Relaxed structures: I222 Ag2BaSnS4(010) on P21/c Ba3P14(011)

2 cells of Ag2BaSnS4(010) on 1 of Ba3P14(011), with [100] along [100]; the film is strained by +1.3% and −4.5% in the plane and +3.0% along its normal. The learned potential PET-MAD placed the film on the substrate, for up to three pairs of terminations. DFT then relaxed up to 6 Å on each side of the interface, with the rest of the substrate held and the rest of the film rigid, and the same atoms of each slab alone.

The interface (28 Ag, 32 Ba, 84 P, 56 S and 14 Sn atoms), relaxed in r2SCAN+rVV10:
214
Lattice="6.5364 0 0 -0.0787 16.3874 0 0 0 64.8" pbc="T T F"
P 4.071 11.385 6.841
P 2.618 12.715 7.649
Ba 1.802 9.456 8.312
P 5.427 11.335 8.551
P 5.768 13.468 8.935
P 3.735 14.065 9.039
P 0.5 6.123 9.378
P 2.545 6.594 9.876
P 2.622 12.314 9.934
P 4.075 10.745 10.192
P 5.818 7.809 10.28
Ba 1.182 15.764 10.316
P 5.298 1.695 10.754
P 6.01 5.808 11.342
P 0.719 9.046 11.314
P 2.201 7.535 11.84
Ba 3.244 4.07 11.858
Ba 6.396 12.137 11.907
P 4.102 0.326 11.981
P 0.238 2.201 12.24
P 5.551 15.292 12.62
P 0.911 6.112 12.913
P 0.51 0.304 13.488
Ba 5.051 8.326 13.652
P 3.471 12.188 13.652
P 2.025 13.774 13.705
P 3.746 1.392 13.871
P 5.771 1.986 14.279
P 2.464 10.351 14.41
P 3.962 5.451 14.758
P 0.439 10.898 14.879
P 0.8 13.013 15.359
Ba 4.478 15.013 15.612
P 2.562 6.705 15.82
P 3.739 11.548 15.832
Ba 1.822 3.24 16.04
P 5.5 5.24 16.293
P 5.862 7.355 16.773
P 2.339 12.802 16.894
P 3.837 7.902 17.242
P 0.529 16.267 17.373
P 2.633 0.473 17.782
P 4.275 4.479 17.947
P 2.829 6.065 18
Ba 1.25 9.927 18.001
P 5.869 1.562 18.164
P 5.333 12.089 18.707
P 0.733 2.911 19.102
P 6.058 16.008 19.344
P 2.271 1.482 19.702
Ba 6.458 6.084 19.785
Ba 3.15 14.278 19.785
P 4.108 10.687 19.868
P 0.243 12.548 20.226
P 5.646 9.258 20.467
P 1.046 0.08 20.863
P 0.51 10.607 21.405
Ba 5.13 2.242 21.569
P 3.55 6.104 21.57
P 2.104 7.689 21.622
P 3.746 11.695 21.788
P 5.771 12.289 22.196
P 2.543 4.266 22.328
P 3.962 15.754 22.675
P 0.517 4.813 22.796
P 0.879 6.929 23.276
Ba 4.557 8.928 23.53
P 2.64 0.621 23.738
P 3.818 5.464 23.75
Ba 1.822 13.543 23.957
P 5.5 15.543 24.211
P 5.94 1.271 24.691
P 2.417 6.717 24.812
P 3.915 1.818 25.16
P 0.608 10.183 25.291
P 2.633 10.776 25.699
Ba 1.328 3.843 25.918
P 4.275 14.782 25.865
P 2.829 16.368 25.917
P 5.875 11.817 26.22
P 5.493 6.028 26.467
P 0.741 13.193 27.105
P 6.217 9.875 27.348
Ba 3.245 8.132 27.565
P 2.349 11.789 27.637
P 4.236 4.684 27.688
Ba 6.405 16.33 27.75
P 0.378 6.522 28.009
P 5.759 3.252 28.367
P 1.231 10.305 28.794
P 3.493 0.495 29.216
P 0.634 4.633 29.271
P 3.88 5.795 29.556
P 3.196 14.716 29.706
P 1.736 1.498 29.923
Ba 5.543 12.338 29.946
P 5.922 6.388 29.992
P 1.291 14.508 30.667
P 4.403 16.044 31.076
Ba 4.3 3.151 31.224
P 1.229 0.086 31.519
P 3.07 0.137 32.678
S 0.708 10.576 32.778
S 4.742 13.422 32.832
S 0.526 2.793 33.039
S 4.62 5.666 33.105
Ag 2.61 14.331 33.888
Ag 2.689 10.934 34.114
Ag 2.674 2.157 34.217
Sn 6.076 12.093 34.255
Ba 5.922 16.279 34.372
Ag 2.683 5.411 34.452
Ba 5.999 8.181 34.532
Sn 5.894 4.192 34.555
S 4.56 10.806 35.641
S 0.925 13.572 35.555
S 4.497 2.725 35.831
S 0.791 5.558 35.892
S 1.397 1.332 36.607
S 1.367 9.627 36.646
S 4.01 14.935 36.621
S 4.01 6.796 36.673
Ag 5.955 1.519 37.987
Ba 2.702 12.28 38.017
Ag 5.981 14.844 38
Ba 2.688 4.073 38.113
Sn 2.668 8.2 38.073
Ag 5.952 9.718 38.062
Sn 2.68 16.348 38.051
Ag 5.906 6.702 38.157
S 4.047 1.398 39.489
S 1.381 6.767 39.493
S 4.007 9.591 39.489
S 1.341 14.961 39.493
S 0.77 2.676 40.316
S 4.656 5.482 40.315
S 0.731 10.87 40.316
S 4.617 13.676 40.315
Ag 2.72 2.551 41.744
Sn 5.982 4.079 41.745
Ag 2.709 5.606 41.743
Ba 5.96 8.177 41.74
Ag 2.68 10.745 41.744
Sn 5.943 12.273 41.745
Ag 2.669 13.8 41.743
Ba 5.921 16.37 41.74
S 4.668 2.67 43.175
S 0.759 5.495 43.17
S 4.629 10.864 43.175
S 0.719 13.688 43.17
S 1.407 1.385 43.997
S 4.019 6.773 43.998
S 1.368 9.579 43.997
S 3.98 14.966 43.998
Ag 5.996 1.509 45.425
Ba 2.711 4.08 45.422
Ag 5.968 6.648 45.425
Sn 2.695 8.176 45.427
Ag 5.957 9.703 45.425
Ba 2.672 12.273 45.422
Ag 5.929 14.841 45.425
Sn 2.655 16.37 45.427
S 4.047 1.398 46.852
S 1.381 6.767 46.856
S 4.007 9.591 46.852
S 1.341 14.961 46.856
S 0.77 2.676 47.679
S 4.656 5.482 47.678
S 0.731 10.87 47.679
S 4.617 13.676 47.678
Ag 2.72 2.551 49.107
Sn 5.982 4.079 49.109
Ag 2.709 5.606 49.106
Ba 5.96 8.177 49.104
Ag 2.68 10.745 49.107
Sn 5.943 12.273 49.109
Ag 2.669 13.8 49.106
Ba 5.921 16.37 49.104
S 4.668 2.67 50.538
S 0.759 5.495 50.534
S 4.629 10.864 50.538
S 0.719 13.688 50.534
S 1.407 1.385 51.36
S 4.019 6.773 51.361
S 1.368 9.579 51.36
S 3.98 14.966 51.361
Ag 6.023 1.51 52.81
Ba 2.71 4.081 52.834
Ag 5.943 6.636 52.81
Sn 2.694 8.176 52.783
Ag 5.984 9.704 52.81
Ba 2.671 12.274 52.834
Ag 5.904 14.83 52.81
Sn 2.655 16.37 52.783
S 4.056 1.4 54.194
S 1.37 6.765 54.199
S 4.017 9.594 54.194
S 1.331 14.959 54.199
S 0.848 2.731 55.201
S 4.578 5.426 55.202
S 0.809 10.924 55.201
S 4.539 13.62 55.202
Ba 5.957 8.176 56.347
Ba 5.918 16.369 56.347
Ag 2.851 2.6 56.529
Ag 2.584 5.559 56.537
Ag 2.811 10.793 56.529
Ag 2.545 13.753 56.537
Sn 5.984 4.078 56.675
Sn 5.944 12.272 56.675
S 4.764 2.477 57.964
S 0.663 5.688 57.96
S 4.724 10.671 57.964
S 0.623 13.881 57.96

The strained slab of I222 Ag2BaSnS4(010) alone (28 Ag, 14 Ba, 56 S and 14 Sn atoms), relaxed in r2SCAN+rVV10:
112
Lattice="6.5364 0 0 -0.0787 16.3874 0 0 0 38.4" pbc="T T F"
S 0.671 2.503 6.649
S 4.752 5.684 6.65
S 0.632 10.696 6.648
S 4.713 13.878 6.649
Sn 5.98 4.093 7.945
Sn 5.941 12.287 7.945
Ag 2.58 2.627 8.088
Ag 2.846 5.56 8.094
Ag 2.541 10.821 8.087
Ag 2.806 13.754 8.092
Ba 5.961 8.19 8.274
Ba 5.921 16.384 8.273
S 4.58 2.735 9.415
S 0.843 5.451 9.417
S 4.54 10.929 9.414
S 0.804 13.645 9.416
S 1.395 1.4 10.433
S 4.03 6.787 10.435
S 1.356 9.594 10.433
S 3.99 14.98 10.434
Ag 5.973 1.53 11.822
Ba 2.712 4.093 11.806
Ag 5.99 6.653 11.823
Sn 2.692 8.191 11.849
Ag 5.936 9.722 11.825
Ba 2.673 12.287 11.806
Ag 5.952 14.849 11.821
Sn 2.653 16.384 11.849
S 4.046 1.411 13.265
S 1.379 6.78 13.269
S 4.006 9.604 13.265
S 1.34 14.974 13.269
S 0.769 2.689 14.092
S 4.655 5.495 14.091
S 0.73 10.882 14.092
S 4.615 13.688 14.091
Ag 2.719 2.564 15.52
Sn 5.981 4.092 15.521
Ag 2.708 5.619 15.519
Ba 5.959 8.189 15.517
Ag 2.679 10.757 15.52
Sn 5.942 12.286 15.521
Ag 2.668 13.813 15.519
Ba 5.92 16.383 15.517
S 0.758 5.507 16.946
S 0.718 13.701 16.946
S 4.667 2.683 16.951
S 4.628 10.877 16.951
S 1.406 1.398 17.773
S 4.018 6.785 17.774
S 1.367 9.592 17.773
S 3.979 14.979 17.774
Ag 5.995 1.522 19.201
Ba 2.71 4.093 19.198
Ag 5.967 6.66 19.202
Sn 2.693 8.189 19.203
Ag 5.956 9.716 19.201
Ba 2.671 12.286 19.198
Ag 5.928 14.854 19.202
Sn 2.654 16.383 19.203
S 4.046 1.411 20.628
S 1.379 6.78 20.632
S 4.006 9.604 20.628
S 1.34 14.974 20.632
S 0.769 2.689 21.456
S 4.655 5.495 21.455
S 0.73 10.882 21.456
S 4.615 13.688 21.455
Ag 2.719 2.564 22.883
Sn 5.981 4.092 22.885
Ag 2.708 5.619 22.883
Ba 5.959 8.189 22.88
Ag 2.679 10.757 22.883
Sn 5.942 12.286 22.885
Ag 2.668 13.813 22.883
Ba 5.92 16.383 22.88
S 4.667 2.683 24.314
S 0.758 5.507 24.31
S 4.628 10.877 24.314
S 0.718 13.701 24.31
S 1.406 1.398 25.136
S 4.018 6.785 25.137
S 1.367 9.592 25.136
S 3.979 14.979 25.137
Ag 6.022 1.523 26.587
Ba 2.709 4.093 26.61
Ag 5.942 6.649 26.586
Sn 2.693 8.189 26.559
Ag 5.982 9.717 26.587
Ba 2.67 12.287 26.61
Ag 5.902 14.843 26.586
Sn 2.653 16.383 26.559
S 4.055 1.413 27.97
S 1.369 6.778 27.975
S 4.016 9.607 27.97
S 1.329 14.972 27.975
S 0.847 2.744 28.977
S 4.577 5.439 28.979
S 0.807 10.937 28.977
S 4.538 13.633 28.979
Ba 5.956 8.189 30.123
Ba 5.917 16.382 30.123
Ag 2.85 2.612 30.305
Ag 2.583 5.572 30.313
Ag 2.81 10.806 30.305
Ag 2.543 13.765 30.313
Sn 5.983 4.091 30.451
Sn 5.943 12.285 30.451
S 4.763 2.49 31.74
S 0.662 5.701 31.737
S 4.723 10.683 31.74
S 0.622 13.894 31.737
